Relaxed crystal structures

GdGaWO6 (P21), relaxed in r2SCAN:
{"group": "P2_1", "cell": {"a": 5.271, "b": 5.329, "c": 7.789, "beta": 89.48}, "sites": [["Gd", "2a", 0.7422, 0.04, -0.0013], ["Ga", "2a", 0.7462, 0.5045, 0.2567], ["W", "2a", 0.2416, -0.0016, 0.2826], ["O", "2a", 0.8292, 0.4795, 0.0023], ["O", "2a", 0.6776, 0.512, 0.4983], ["O", "2a", 0.4635, 0.2673, 0.1973], ["O", "2a", 0.0556, 0.7027, 0.2723], ["O", "2a", 0.9603, 0.1972, 0.2735], ["O", "2a", 0.5272, 0.7817, 0.195]]}

GdGaMoO6 (P21), relaxed in r2SCAN:
{"group": "P2_1", "cell": {"a": 5.249, "b": 5.315, "c": 7.831, "beta": 89.15}, "sites": [["Gd", "2a", 0.7394, 0.04, -0.0025], ["Ga", "2a", 0.7449, 0.5041, 0.2533], ["Mo", "2a", 0.2403, -0.0029, 0.2889], ["O", "2a", 0.8335, 0.476, 0.0064], ["O", "2a", 0.6751, 0.5108, 0.4966], ["O", "2a", 0.462, 0.265, 0.1979], ["O", "2a", 0.0597, 0.7008, 0.2757], ["O", "2a", 0.9614, 0.1935, 0.2782], ["O", "2a", 0.5289, 0.7818, 0.1943]]}

GdGaUO6 (P21), relaxed in r2SCAN:
{"group": "P2_1", "cell": {"a": 5.411, "b": 5.509, "c": 8.194, "beta": 91.92}, "sites": [["Gd", "2a", 0.739, 0.05, 0.0026], ["Ga", "2a", 0.749, 0.4997, 0.2709], ["U", "2a", 0.25, -0.0049, 0.2753], ["O", "2a", 0.8425, 0.4707, -0.0222], ["O", "2a", 0.6661, 0.5246, 0.4901], ["O", "2a", 0.4769, 0.2878, 0.1808], ["O", "2a", 0.0557, 0.6724, 0.2653], ["O", "2a", 0.933, 0.195, 0.2646], ["O", "2a", 0.5498, 0.7714, 0.1831]]}

GdGaWO6 (P-1), relaxed in r2SCAN:
{"group": "P-1", "cell": {"a": 5.332, "b": 5.296, "c": 7.763, "alpha": 89.61, "beta": 89.21, "gamma": 90}, "sites": [["Gd", "2i", 0.7486, 0.7561, -0.0026], ["Ga", "2i", 0.7428, 0.2439, 0.2559], ["W", "2i", 0.2408, 0.7399, 0.2802], ["O", "2i", 0.824, 0.2292, 0.0012], ["O", "2i", 0.6837, 0.2638, 0.499], ["O", "2i", 0.4737, 0.0044, 0.2031], ["O", "2i", 0.046, 0.4515, 0.2569], ["O", "2i", 0.9684, 0.9488, 0.2786], ["O", "2i", 0.516, 0.5164, 0.1914]]}

Ni2Ga2O5 (C2/m), relaxed in r2SCAN:
{"group": "C2/m", "cell": {"a": 20.713, "b": 3.002, "c": 5.797, "beta": 98.14}, "sites": [["Ga", "4i", 0.5514, 0, 0.7757], ["Ga", "4i", 0.0951, 0, 0.2985], ["Ni", "4i", 0.6985, 0, 0.0887], ["Ni", "4i", 0.6997, 0, 0.6087], ["O", "4i", 0.0002, 0, 0.7492], ["O", "4i", 0.5986, 0, 0.0719], ["O", "4i", 0.5992, 0, 0.5287], ["O", "4i", 0.2043, 0, 0.847], ["O", "4i", 0.1926, 0, 0.3493]]}

KGa3O5 (R32), relaxed in r2SCAN:
{"group": "R32", "cell": {"a": 5.075, "c": 27.118}, "sites": [["K", "6c", 0, 0, 0.1701], ["Ga", "6c", 0, 0, 0.0486], ["Ga", "6c", 0, 0, 0.2973], ["Ga", "6c", 0, 0, 0.4312], ["O", "3b", 0, 0, 0.5], ["O", "9d", 0.3129, 0, 0], ["O", "18f", 0.3433, 0.3167, 0.0826]]}
